Relaxed structures from a DFT study of the reaction Si-H* + SiMe3(OMe) → Si-SiMe3* + MeOH (ligand exchange on a hydrogen-ended surface) on Si(100)-(2×1), with one H on each dimer atom

They can include metastable forms and reference structures, such as a clean host or a free molecule. Learned potentials proposed many of the starting structures, and made any amorphous part.

A slab (C4H36OSi57), relaxed in r2SCAN+rVV10 with the first 32 atoms held:
98
Lattice="10.8715 0 0 0 10.8715 0 0 0 27.5" pbc="T T F"
H 0.806 0.806 6.005
H 6.239 0.804 6
H 1.912 1.912 6.005
H 7.35 1.914 6
H 3.524 3.524 6.005
H 8.957 3.522 6
H 4.63 4.63 6.005
H 10.068 4.632 6
H 0.804 6.239 6
H 6.242 6.242 6.005
H 7.348 7.348 6.005
H 1.914 7.35 6
H 3.522 8.957 6
H 8.959 8.959 6.005
H 4.632 10.068 6
H 10.066 10.066 6.005
Si 0 0 6.928
Si 5.436 0 6.928
Si 2.718 2.718 6.928
Si 8.154 2.718 6.928
Si 0 5.436 6.928
Si 5.436 5.436 6.928
Si 2.718 8.154 6.928
Si 8.154 8.154 6.928
Si 4.077 1.359 8.287
Si 9.513 1.359 8.287
Si 1.359 4.077 8.287
Si 6.795 4.077 8.287
Si 4.077 6.795 8.287
Si 9.513 6.795 8.287
Si 1.359 9.513 8.287
Si 6.795 9.513 8.287
Si 8.13 0.023 9.644
Si 5.459 2.695 9.644
Si 10.848 2.741 9.643
Si 8.177 5.413 9.642
Si 2.695 5.458 9.644
Si 0.023 8.13 9.644
Si 5.413 8.178 9.643
Si 2.742 10.848 9.642
Si 1.361 1.359 10.915
Si 4.077 4.076 10.92
Si 6.795 6.795 10.915
Si 9.512 9.512 10.918
Si 6.794 1.359 11.086
Si 9.511 4.077 11.082
Si 1.359 6.795 11.084
Si 4.078 9.515 11.083
Si 0.003 0.001 12.228
Si 2.718 2.716 12.236
Si 5.438 5.436 12.232
Si 8.152 8.152 12.233
Si 5.435 0.001 12.489
Si 8.153 2.719 12.485
Si 10.87 5.435 12.483
Si 2.719 8.156 12.482
Si 9.592 1.283 13.719
Si 3.998 1.435 13.733
Si 1.431 3.999 13.724
Si 6.719 4.156 13.728
Si 4.154 6.722 13.721
Si 9.436 6.87 13.724
Si 6.872 9.436 13.728
Si 1.284 9.591 13.721
Si 2.206 0.506 14.949
Si 0.504 2.211 14.947
Si 4.921 3.236 14.94
Si 3.219 4.936 14.937
Si 7.648 5.944 14.949
Si 5.942 7.646 14.945
Si 10.368 8.659 14.938
Si 8.671 10.361 14.933
H 2.574 0.121 16.343
H 0.123 2.59 16.34
H 5.29 2.88 16.339
H 2.846 5.314 16.333
H 8.026 5.568 16.344
H 5.556 8.017 16.339
H 10.744 8.285 16.334
H 8.322 10.737 16.329
H 5.81 0.102 16.712
H 7.931 2.344 17.075
C 5.534 0.227 17.763
H 4.698 0.929 17.804
H 7.57 8.83 17.95
C 7.681 2.432 18.136
H 5.167 10.135 18.127
H 6.986 3.267 18.247
H 8.598 2.684 18.674
Si 6.963 0.848 18.799
O 8.213 10.634 18.759
C 8.027 9.238 18.861
H 9.002 8.768 18.998
H 7.392 8.969 19.714
C 6.384 1.068 20.559
H 5.572 1.798 20.622
H 6.01 0.131 20.979
H 7.198 1.417 21.197

A slab (C4H36OSi57), relaxed in r2SCAN+rVV10 with the first 32 atoms held:
98
Lattice="10.8715 0 0 0 10.8715 0 0 0 27.5" pbc="T T F"
H 0.806 0.806 6.005
H 6.239 0.804 6
H 1.912 1.912 6.005
H 7.35 1.914 6
H 3.524 3.524 6.005
H 8.957 3.522 6
H 4.63 4.63 6.005
H 10.068 4.632 6
H 0.804 6.239 6
H 6.242 6.242 6.005
H 7.348 7.348 6.005
H 1.914 7.35 6
H 3.522 8.957 6
H 8.959 8.959 6.005
H 4.632 10.068 6
H 10.066 10.066 6.005
Si 0 0 6.928
Si 5.436 0 6.928
Si 2.718 2.718 6.928
Si 8.154 2.718 6.928
Si 0 5.436 6.928
Si 5.436 5.436 6.928
Si 2.718 8.154 6.928
Si 8.154 8.154 6.928
Si 4.077 1.359 8.287
Si 9.513 1.359 8.287
Si 1.359 4.077 8.287
Si 6.795 4.077 8.287
Si 4.077 6.795 8.287
Si 9.513 6.795 8.287
Si 1.359 9.513 8.287
Si 6.795 9.513 8.287
Si 8.13 0.023 9.644
Si 5.459 2.694 9.643
Si 10.849 2.742 9.644
Si 8.177 5.414 9.643
Si 2.694 5.459 9.644
Si 0.022 8.13 9.643
Si 5.413 8.177 9.644
Si 2.743 10.848 9.642
Si 1.363 1.36 10.914
Si 4.076 4.074 10.917
Si 6.795 6.795 10.917
Si 9.511 9.512 10.918
Si 6.793 1.359 11.085
Si 9.513 4.079 11.083
Si 1.357 6.795 11.084
Si 4.077 9.514 11.085
Si 0.005 0 12.226
Si 2.719 2.717 12.236
Si 5.437 5.432 12.228
Si 8.151 8.155 12.237
Si 5.434 0.001 12.489
Si 8.153 2.721 12.481
Si 10.87 5.438 12.488
Si 2.716 8.154 12.483
Si 9.593 1.285 13.709
Si 4 1.436 13.733
Si 1.435 4 13.727
Si 6.718 4.154 13.726
Si 4.152 6.714 13.715
Si 9.433 6.873 13.73
Si 6.869 9.438 13.731
Si 1.282 9.591 13.724
Si 2.207 0.508 14.948
Si 0.503 2.21 14.942
Si 4.931 3.226 14.948
Si 3.227 4.929 14.942
Si 7.643 5.944 14.948
Si 5.935 7.642 14.938
Si 10.361 8.668 14.943
Si 8.665 10.377 14.932
H 2.576 0.13 16.344
H 0.117 2.585 16.335
H 5.313 2.856 16.343
H 2.85 5.312 16.336
H 8.015 5.571 16.345
H 5.53 8.002 16.327
H 10.738 8.295 16.341
H 8.298 10.794 16.314
H 5.689 10.665 16.841
H 7.979 8.536 17.464
C 5.426 10.648 17.902
H 4.613 9.93 18.033
H 5.045 0.767 18.165
H 9.879 10.604 18.401
C 7.64 8.56 18.502
H 6.911 7.756 18.629
O 7.991 0.554 18.686
H 9.818 1.431 18.91
C 9.355 0.452 19.041
Si 6.896 10.214 18.958
H 8.499 8.323 19.135
H 9.486 0.147 20.086
C 6.423 10.188 20.764
H 5.678 9.414 20.966
H 6 0.275 21.071
H 7.285 9.984 21.402

A slab (C4H36OSi57), relaxed in r2SCAN+rVV10 with the first 32 atoms held:
98
Lattice="10.8715 0 0 0 10.8715 0 0 0 27.5" pbc="T T F"
H 0.806 0.806 6.005
H 6.239 0.804 6
H 1.912 1.912 6.005
H 7.35 1.914 6
H 3.524 3.524 6.005
H 8.957 3.522 6
H 4.63 4.63 6.005
H 10.068 4.632 6
H 0.804 6.239 6
H 6.242 6.242 6.005
H 7.348 7.348 6.005
H 1.914 7.35 6
H 3.522 8.957 6
H 8.959 8.959 6.005
H 4.632 10.068 6
H 10.066 10.066 6.005
Si 0 0 6.928
Si 5.436 0 6.928
Si 2.718 2.718 6.928
Si 8.154 2.718 6.928
Si 0 5.436 6.928
Si 5.436 5.436 6.928
Si 2.718 8.154 6.928
Si 8.154 8.154 6.928
Si 4.077 1.359 8.287
Si 9.513 1.359 8.287
Si 1.359 4.077 8.287
Si 6.795 4.077 8.287
Si 4.077 6.795 8.287
Si 9.513 6.795 8.287
Si 1.359 9.513 8.287
Si 6.795 9.513 8.287
Si 8.131 0.024 9.644
Si 5.461 2.695 9.643
Si 10.848 2.74 9.644
Si 8.177 5.41 9.642
Si 2.695 5.46 9.644
Si 0.023 8.133 9.644
Si 5.412 8.177 9.643
Si 2.739 10.849 9.643
Si 1.356 1.357 10.92
Si 4.08 4.077 10.915
Si 6.794 6.791 10.912
Si 9.514 9.516 10.92
Si 6.796 1.361 11.086
Si 9.51 4.074 11.085
Si 1.358 6.797 11.083
Si 4.075 9.514 11.083
Si 10.866 0.006 12.245
Si 2.722 2.717 12.226
Si 5.436 5.437 12.233
Si 8.154 8.148 12.223
Si 5.434 0.001 12.482
Si 8.155 2.716 12.494
Si 0 5.435 12.48
Si 2.715 8.158 12.486
Si 9.589 1.287 13.75
Si 3.998 1.436 13.724
Si 1.436 3.997 13.712
Si 6.717 4.155 13.73
Si 4.152 6.722 13.724
Si 9.435 6.869 13.719
Si 6.872 9.432 13.709
Si 1.282 9.593 13.731
Si 2.209 0.514 14.949
Si 4.919 3.231 14.941
Si 3.216 4.933 14.935
Si 7.645 5.949 14.943
Si 5.943 7.651 14.939
Si 10.361 8.657 14.94
Si 8.652 10.353 14.94
Si 0.513 2.226 14.956
H 2.6 0.133 16.339
H 0.167 2.64 16.343
H 5.28 2.863 16.343
H 2.836 5.306 16.331
H 8.024 5.581 16.34
H 5.57 8.034 16.334
H 10.73 8.271 16.336
H 8.242 10.682 16.331
H 8.172 2.827 16.527
H 7.19 1.726 17.508
C 8.062 2.389 17.525
O 9.246 1.691 17.834
H 0.297 10.297 18.06
H 7.872 3.203 18.234
H 8.186 9.664 18.593
H 1.063 0.81 18.841
C 0.294 0.044 18.961
Si 9.494 0.814 19.215
C 8.171 10.382 19.417
H 7.171 10.82 19.46
H 0.579 10.28 19.802
H 8.32 9.825 20.346
H 10.201 2.761 20.574
C 9.475 1.953 20.694
H 8.492 2.406 20.844
H 9.726 1.412 21.609

A slab (C4H36OSi57), relaxed in r2SCAN+rVV10 with the first 32 atoms held:
98
Lattice="10.8715 0 0 0 10.8715 0 0 0 27.5" pbc="T T F"
H 0.806 0.806 6.006
H 6.239 0.804 6
H 1.912 1.912 6.006
H 7.35 1.914 6
H 3.524 3.524 6.006
H 8.957 3.522 6
H 4.63 4.63 6.006
H 10.068 4.632 6
H 0.804 6.239 6
H 6.242 6.242 6.006
H 7.348 7.348 6.006
H 1.914 7.35 6
H 3.522 8.957 6
H 8.959 8.959 6.006
H 4.632 10.068 6
H 10.066 10.066 6.006
Si 0 0 6.928
Si 5.436 0 6.928
Si 2.718 2.718 6.928
Si 8.154 2.718 6.928
Si 0 5.436 6.928
Si 5.436 5.436 6.928
Si 2.718 8.154 6.928
Si 8.154 8.154 6.928
Si 4.077 1.359 8.287
Si 9.513 1.359 8.287
Si 1.359 4.077 8.287
Si 6.795 4.077 8.287
Si 4.077 6.795 8.287
Si 9.513 6.795 8.287
Si 1.359 9.513 8.287
Si 6.795 9.513 8.287
Si 8.13 0.025 9.644
Si 5.459 2.695 9.644
Si 10.848 2.741 9.643
Si 8.177 5.411 9.642
Si 2.695 5.459 9.645
Si 0.024 8.132 9.644
Si 5.413 8.177 9.643
Si 2.741 10.849 9.643
Si 1.359 1.359 10.916
Si 4.079 4.077 10.919
Si 6.794 6.792 10.915
Si 9.513 9.514 10.918
Si 6.795 1.361 11.086
Si 9.511 4.076 11.084
Si 1.359 6.796 11.084
Si 4.077 9.514 11.083
Si 0.001 0.002 12.234
Si 2.718 2.716 12.232
Si 5.438 5.436 12.236
Si 8.153 8.151 12.227
Si 5.435 0.001 12.484
Si 8.153 2.72 12.49
Si 10.869 5.435 12.481
Si 2.719 8.156 12.484
Si 9.589 1.282 13.728
Si 3.999 1.436 13.728
Si 1.434 4.001 13.719
Si 6.719 4.156 13.735
Si 4.155 6.723 13.724
Si 9.435 6.871 13.72
Si 6.871 9.433 13.716
Si 1.284 9.59 13.725
Si 2.21 0.507 14.948
Si 0.509 2.213 14.942
Si 4.919 3.232 14.942
Si 3.219 4.935 14.937
Si 7.647 5.95 14.948
Si 5.943 7.652 14.945
Si 10.366 8.658 14.938
Si 8.663 10.354 14.932
H 2.584 0.131 16.345
H 0.141 2.601 16.337
H 5.275 2.861 16.341
H 2.84 5.311 16.332
H 8.033 5.584 16.342
H 5.565 8.035 16.338
H 10.74 8.281 16.334
H 8.282 10.703 16.327
H 8.054 2.351 16.686
H 5.855 0.237 17.176
C 7.983 2.644 17.738
H 10.224 0.619 17.815
H 7.283 3.482 17.798
H 8.963 3.019 18.046
C 5.803 0.505 18.235
H 4.972 1.203 18.363
C 9.893 0.167 18.758
Si 7.408 1.237 18.827
H 5.568 10.469 18.796
O 8.493 10.859 18.777
H 10.367 10.061 18.855
H 10.24 0.802 19.583
C 7.249 1.858 20.58
H 6.52 2.67 20.646
H 8.2 2.242 20.957
H 6.923 1.06 21.25

A slab (C3H32Si57), relaxed in r2SCAN+rVV10 with the first 32 atoms held:
92
Lattice="10.8715 0 0 0 10.8715 0 0 0 27.5" pbc="T T F"
H 0.806 0.806 6.005
H 6.239 0.804 6
H 1.912 1.912 6.005
H 7.35 1.914 6
H 3.524 3.524 6.005
H 8.957 3.522 6
H 4.63 4.63 6.005
H 10.068 4.632 6
H 0.804 6.239 6
H 6.242 6.242 6.005
H 7.348 7.348 6.005
H 1.914 7.35 6
H 3.522 8.957 6
H 8.959 8.959 6.005
H 4.632 10.068 6
H 10.066 10.066 6.005
Si 0 0 6.928
Si 5.436 0 6.928
Si 2.718 2.718 6.928
Si 8.154 2.718 6.928
Si 0 5.436 6.928
Si 5.436 5.436 6.928
Si 2.718 8.154 6.928
Si 8.154 8.154 6.928
Si 4.077 1.359 8.287
Si 9.513 1.359 8.287
Si 1.359 4.077 8.287
Si 6.795 4.077 8.287
Si 4.077 6.795 8.287
Si 9.513 6.795 8.287
Si 1.359 9.513 8.287
Si 6.795 9.513 8.287
Si 8.131 0.023 9.643
Si 5.463 2.691 9.641
Si 10.848 2.742 9.645
Si 8.177 5.413 9.644
Si 2.694 5.459 9.642
Si 0.021 8.133 9.643
Si 5.412 8.177 9.645
Si 2.742 10.849 9.643
Si 1.358 1.357 10.917
Si 4.08 4.073 10.908
Si 6.797 6.796 10.918
Si 9.511 9.514 10.921
Si 6.797 1.357 11.086
Si 9.51 4.078 11.087
Si 1.357 6.796 11.08
Si 4.076 9.515 11.087
Si 10.868 0.003 12.237
Si 2.723 2.717 12.223
Si 5.437 5.43 12.224
Si 8.15 8.158 12.239
Si 8.157 2.712 12.49
Si 10.867 5.444 12.483
Si 2.71 8.157 12.482
Si 5.442 10.868 12.49
Si 9.583 1.27 13.737
Si 4.004 1.436 13.72
Si 1.437 4.003 13.706
Si 6.717 4.149 13.723
Si 4.15 6.716 13.705
Si 9.436 6.882 13.732
Si 6.883 9.445 13.74
Si 1.272 9.588 13.73
Si 2.216 0.505 14.934
Si 0.522 2.211 14.923
Si 4.915 3.236 14.937
Si 3.217 4.936 14.929
Si 7.647 5.939 14.937
Si 5.94 7.634 14.924
Si 10.342 8.683 14.959
Si 8.632 10.396 15.017
H 2.589 0.138 16.334
H 0.21 2.61 16.325
H 5.272 2.872 16.34
H 2.838 5.315 16.324
H 8.015 5.567 16.336
H 5.536 7.949 16.324
H 10.747 8.28 16.341
H 7.809 2.652 16.462
H 5.51 0.259 16.562
Si 7.937 0.255 17.168
C 8.201 2.105 17.323
H 9.257 2.358 17.424
C 6.11 10.774 17.403
H 5.914 9.709 17.525
H 7.678 2.472 18.211
H 5.756 0.418 18.301
H 8.791 9.15 18.415
H 10.004 10.429 18.363
C 8.936 10.231 18.475
H 8.636 10.556 19.476

A slab (C3H32Si57), relaxed in r2SCAN+rVV10 with the first 32 atoms held:
92
Lattice="10.8715 0 0 0 10.8715 0 0 0 27.5" pbc="T T F"
H 0.806 0.806 6.005
H 6.239 0.804 6
H 1.912 1.912 6.005
H 7.35 1.914 6
H 3.524 3.524 6.005
H 8.957 3.522 6
H 4.63 4.63 6.005
H 10.068 4.632 6
H 0.804 6.239 6
H 6.242 6.242 6.005
H 7.348 7.348 6.005
H 1.914 7.35 6
H 3.522 8.957 6
H 8.959 8.959 6.005
H 4.632 10.068 6
H 10.066 10.066 6.005
Si 0 0 6.928
Si 5.436 0 6.928
Si 2.718 2.718 6.928
Si 8.154 2.718 6.928
Si 0 5.436 6.928
Si 5.436 5.436 6.928
Si 2.718 8.154 6.928
Si 8.154 8.154 6.928
Si 4.077 1.359 8.287
Si 9.513 1.359 8.287
Si 1.359 4.077 8.287
Si 6.795 4.077 8.287
Si 4.077 6.795 8.287
Si 9.513 6.795 8.287
Si 1.359 9.513 8.287
Si 6.795 9.513 8.287
Si 8.132 0.023 9.644
Si 5.463 2.691 9.641
Si 10.847 2.742 9.645
Si 8.176 5.413 9.644
Si 2.695 5.459 9.642
Si 0.021 8.133 9.643
Si 5.412 8.177 9.645
Si 2.742 10.848 9.643
Si 1.358 1.357 10.915
Si 4.081 4.074 10.908
Si 6.797 6.797 10.92
Si 9.511 9.514 10.921
Si 6.798 1.357 11.086
Si 9.509 4.077 11.087
Si 1.356 6.795 11.08
Si 4.077 9.514 11.086
Si -0.001 0.002 12.235
Si 2.721 2.717 12.221
Si 5.437 5.429 12.226
Si 8.15 8.16 12.241
Si 8.157 2.713 12.493
Si 10.866 5.443 12.483
Si 2.711 8.156 12.48
Si 5.443 10.868 12.489
Si 9.586 1.269 13.735
Si 4.003 1.435 13.716
Si 1.436 4.003 13.705
Si 6.715 4.149 13.728
Si 4.15 6.717 13.706
Si 9.434 6.881 13.732
Si 6.883 9.448 13.744
Si 1.273 9.586 13.728
Si 2.218 0.502 14.932
Si 0.526 2.208 14.923
Si 4.909 3.233 14.937
Si 3.214 4.937 14.929
Si 7.643 5.942 14.941
Si 5.936 7.638 14.927
Si 10.345 8.68 14.957
Si 8.638 10.395 15.017
H 2.593 0.136 16.332
H 0.218 2.601 16.329
H 5.253 2.862 16.342
H 2.835 5.315 16.323
H 8.013 5.571 16.34
H 5.527 7.963 16.324
H 10.75 8.278 16.338
H 7.684 2.631 16.359
H 5.561 0.111 16.755
Si 8.017 0.29 17.177
C 8.148 2.16 17.229
H 9.185 2.492 17.272
C 6.244 10.682 17.553
H 6.135 9.607 17.699
H 7.634 2.538 18.118
H 10.214 10.656 18.228
C 9.172 10.413 18.448
H 5.922 0.312 18.471
H 9.084 9.325 18.477
H 8.942 10.797 19.446

A slab (C3H32Si57), relaxed in r2SCAN+rVV10 with the first 32 atoms held:
92
Lattice="10.8715 0 0 0 10.8715 0 0 0 27.5" pbc="T T F"
H 0.806 0.806 6.005
H 6.239 0.804 6
H 1.912 1.912 6.005
H 7.35 1.914 6
H 3.524 3.524 6.005
H 8.957 3.522 6
H 4.63 4.63 6.005
H 10.068 4.632 6
H 0.804 6.239 6
H 6.242 6.242 6.005
H 7.348 7.348 6.005
H 1.914 7.35 6
H 3.522 8.957 6
H 8.959 8.959 6.005
H 4.632 10.068 6
H 10.066 10.066 6.005
Si 0 0 6.928
Si 5.436 0 6.928
Si 2.718 2.718 6.928
Si 8.154 2.718 6.928
Si 0 5.436 6.928
Si 5.436 5.436 6.928
Si 2.718 8.154 6.928
Si 8.154 8.154 6.928
Si 4.077 1.359 8.287
Si 9.513 1.359 8.287
Si 1.359 4.077 8.287
Si 6.795 4.077 8.287
Si 4.077 6.795 8.287
Si 9.513 6.795 8.287
Si 1.359 9.513 8.287
Si 6.795 9.513 8.287
Si 8.13 0.024 9.646
Si 5.463 2.691 9.642
Si 10.847 2.74 9.642
Si 8.177 5.409 9.644
Si 2.694 5.459 9.642
Si 0.019 8.136 9.643
Si 5.414 8.177 9.642
Si 2.741 10.849 9.645
Si 1.354 1.358 10.918
Si 4.079 4.073 10.908
Si 6.797 6.796 10.915
Si 9.51 9.516 10.926
Si 6.797 1.359 11.091
Si 9.507 4.067 11.086
Si 1.354 6.798 11.077
Si 4.087 9.519 11.083
Si 10.862 0.011 12.245
Si 2.723 2.715 12.222
Si 5.437 5.433 12.221
Si 8.15 8.154 12.239
Si 5.447 0 12.499
Si 8.155 2.708 12.505
Si 10.863 5.434 12.472
Si 2.718 8.162 12.466
Si 4.002 1.44 13.728
Si 1.433 4.002 13.697
Si 6.714 4.158 13.727
Si 4.146 6.721 13.695
Si 9.433 6.864 13.722
Si 6.891 9.441 13.748
Si 1.292 9.596 13.711
Si 9.577 1.265 13.769
Si 2.211 0.512 14.942
Si 0.516 2.225 14.934
Si 4.904 3.252 14.933
Si 3.205 4.948 14.918
Si 7.637 5.95 14.947
Si 5.922 7.646 14.925
Si 10.384 8.652 14.916
Si 8.67 10.342 15.027
H 2.586 0.132 16.339
H 0.185 2.656 16.323
H 5.244 2.914 16.344
H 2.825 5.329 16.311
H 8.008 5.572 16.345
H 5.489 8.006 16.308
H 10.806 8.254 16.295
H 5.844 0.272 17.155
H 6.834 1.72 17.344
Si 8.262 10.564 17.346
C 6.712 0.687 17.673
H 7.197 8.325 17.699
H 10.673 0.022 17.907
H 9.822 1.568 17.865
H 8.951 8.222 17.882
C 8.077 8.846 18.077
C 9.734 0.521 18.158
H 6.49 0.701 18.744
H 9.617 0.484 19.245
H 7.969 8.938 19.162

A slab (C3H32Si57), relaxed in r2SCAN+rVV10 with the first 32 atoms held:
92
Lattice="10.8715 0 0 0 10.8715 0 0 0 27.5" pbc="T T F"
H 0.806 0.806 6.006
H 6.239 0.804 6
H 1.912 1.912 6.006
H 7.35 1.914 6
H 3.524 3.524 6.006
H 8.957 3.522 6
H 4.63 4.63 6.006
H 10.068 4.632 6
H 0.804 6.239 6
H 6.242 6.242 6.006
H 7.348 7.348 6.006
H 1.914 7.35 6
H 3.522 8.957 6
H 8.959 8.959 6.006
H 4.632 10.068 6
H 10.066 10.066 6.006
Si 0 0 6.928
Si 5.436 0 6.928
Si 2.718 2.718 6.928
Si 8.154 2.718 6.928
Si 0 5.436 6.928
Si 5.436 5.436 6.928
Si 2.718 8.154 6.928
Si 8.154 8.154 6.928
Si 4.077 1.359 8.287
Si 9.513 1.359 8.287
Si 1.359 4.077 8.287
Si 6.795 4.077 8.287
Si 4.077 6.795 8.287
Si 9.513 6.795 8.287
Si 1.359 9.513 8.287
Si 6.795 9.513 8.287
Si 8.131 0.023 9.644
Si 5.463 2.691 9.641
Si 10.847 2.742 9.645
Si 8.177 5.413 9.644
Si 2.694 5.459 9.642
Si 0.021 8.133 9.643
Si 5.412 8.177 9.645
Si 2.742 10.849 9.643
Si 1.358 1.357 10.915
Si 4.08 4.074 10.908
Si 6.797 6.797 10.92
Si 9.511 9.514 10.921
Si 6.798 1.358 11.086
Si 9.509 4.078 11.087
Si 1.357 6.796 11.08
Si 4.077 9.515 11.087
Si 10.87 0.003 12.235
Si 2.722 2.718 12.221
Si 5.437 5.43 12.224
Si 8.15 8.16 12.24
Si 8.157 2.713 12.492
Si 10.866 5.444 12.483
Si 2.71 8.157 12.481
Si 5.443 10.869 12.489
Si 9.586 1.27 13.734
Si 4.003 1.436 13.716
Si 1.437 4.004 13.705
Si 6.715 4.15 13.725
Si 4.15 6.717 13.705
Si 9.435 6.882 13.732
Si 6.883 9.447 13.742
Si 1.272 9.587 13.728
Si 2.217 0.504 14.931
Si 0.524 2.21 14.922
Si 4.911 3.235 14.936
Si 3.215 4.937 14.928
Si 7.645 5.942 14.938
Si 5.938 7.637 14.925
Si 10.343 8.683 14.958
Si 8.636 10.397 15.016
H 2.592 0.137 16.331
H 0.215 2.604 16.327
H 5.26 2.866 16.34
H 2.836 5.315 16.322
H 8.013 5.57 16.337
H 5.53 7.957 16.324
H 10.748 8.28 16.339
H 7.737 2.648 16.353
H 5.531 0.179 16.654
Si 7.975 0.293 17.164
C 8.155 2.159 17.235
H 9.199 2.462 17.319
C 6.178 10.733 17.476
H 6.034 9.661 17.617
H 7.618 2.545 18.108
H 10.117 10.614 18.3
H 5.835 0.371 18.382
H 8.964 9.29 18.473
C 9.064 10.377 18.469
H 8.793 10.745 19.463

A slab (C3H32Si57), relaxed in r2SCAN+rVV10 with the first 32 atoms held:
92
Lattice="10.8715 0 0 0 10.8715 0 0 0 27.5" pbc="T T F"
H 0.806 0.806 6.005
H 6.239 0.804 6
H 1.912 1.912 6.005
H 7.35 1.914 6
H 3.524 3.524 6.005
H 8.957 3.522 6
H 4.63 4.63 6.005
H 10.068 4.632 6
H 0.804 6.239 6
H 6.242 6.242 6.005
H 7.348 7.348 6.005
H 1.914 7.35 6
H 3.522 8.957 6
H 8.959 8.959 6.005
H 4.632 10.068 6
H 10.066 10.066 6.005
Si 0 0 6.928
Si 5.436 0 6.928
Si 2.718 2.718 6.928
Si 8.154 2.718 6.928
Si 0 5.436 6.928
Si 5.436 5.436 6.928
Si 2.718 8.154 6.928
Si 8.154 8.154 6.928
Si 4.077 1.359 8.287
Si 9.513 1.359 8.287
Si 1.359 4.077 8.287
Si 6.795 4.077 8.287
Si 4.077 6.795 8.287
Si 9.513 6.795 8.287
Si 1.359 9.513 8.287
Si 6.795 9.513 8.287
Si 8.131 0.023 9.644
Si 5.463 2.691 9.642
Si 10.846 2.742 9.643
Si 8.175 5.414 9.645
Si 2.694 5.459 9.642
Si 0.02 8.133 9.643
Si 5.413 8.176 9.644
Si 2.744 10.848 9.642
Si 1.358 1.357 10.91
Si 4.081 4.075 10.909
Si 6.797 6.798 10.923
Si 9.51 9.513 10.922
Si 6.798 1.359 11.088
Si 9.506 4.074 11.086
Si 1.355 6.795 11.08
Si 4.081 9.515 11.085
Si 0.003 0.003 12.231
Si 2.718 2.718 12.218
Si 5.438 5.43 12.229
Si 8.147 8.163 12.245
Si 8.155 2.712 12.498
Si 10.862 5.44 12.478
Si 2.715 8.156 12.475
Si 5.445 10.87 12.492
Si 9.591 1.265 13.732
Si 3.998 1.436 13.712
Si 1.431 4.003 13.702
Si 6.711 4.149 13.737
Si 4.151 6.721 13.705
Si 9.431 6.874 13.728
Si 1.279 9.585 13.72
Si 6.885 9.452 13.755
Si 2.217 0.501 14.93
Si 0.525 2.208 14.923
Si 4.892 3.238 14.934
Si 3.205 4.945 14.923
Si 7.64 5.945 14.947
Si 5.932 7.644 14.936
Si 10.357 8.666 14.943
Si 8.661 10.383 15.016
H 2.595 0.134 16.329
H 7.436 2.485 16.341
H 0.208 2.598 16.329
H 5.211 2.866 16.344
H 2.825 5.321 16.318
H 8.014 5.574 16.345
H 5.518 7.979 16.329
H 10.765 8.263 16.323
H 9.032 2.621 17.073
Si 8.212 0.276 17.212
C 8.056 2.145 17.172
H 5.777 10.615 17.21
H 10.595 0.192 17.926
C 6.625 10.4 17.866
H 6.7 9.316 17.968
H 7.595 2.507 18.095
C 9.651 10.676 18.317
H 9.75 9.594 18.417
H 6.4 10.817 18.852
H 9.506 0.225 19.317
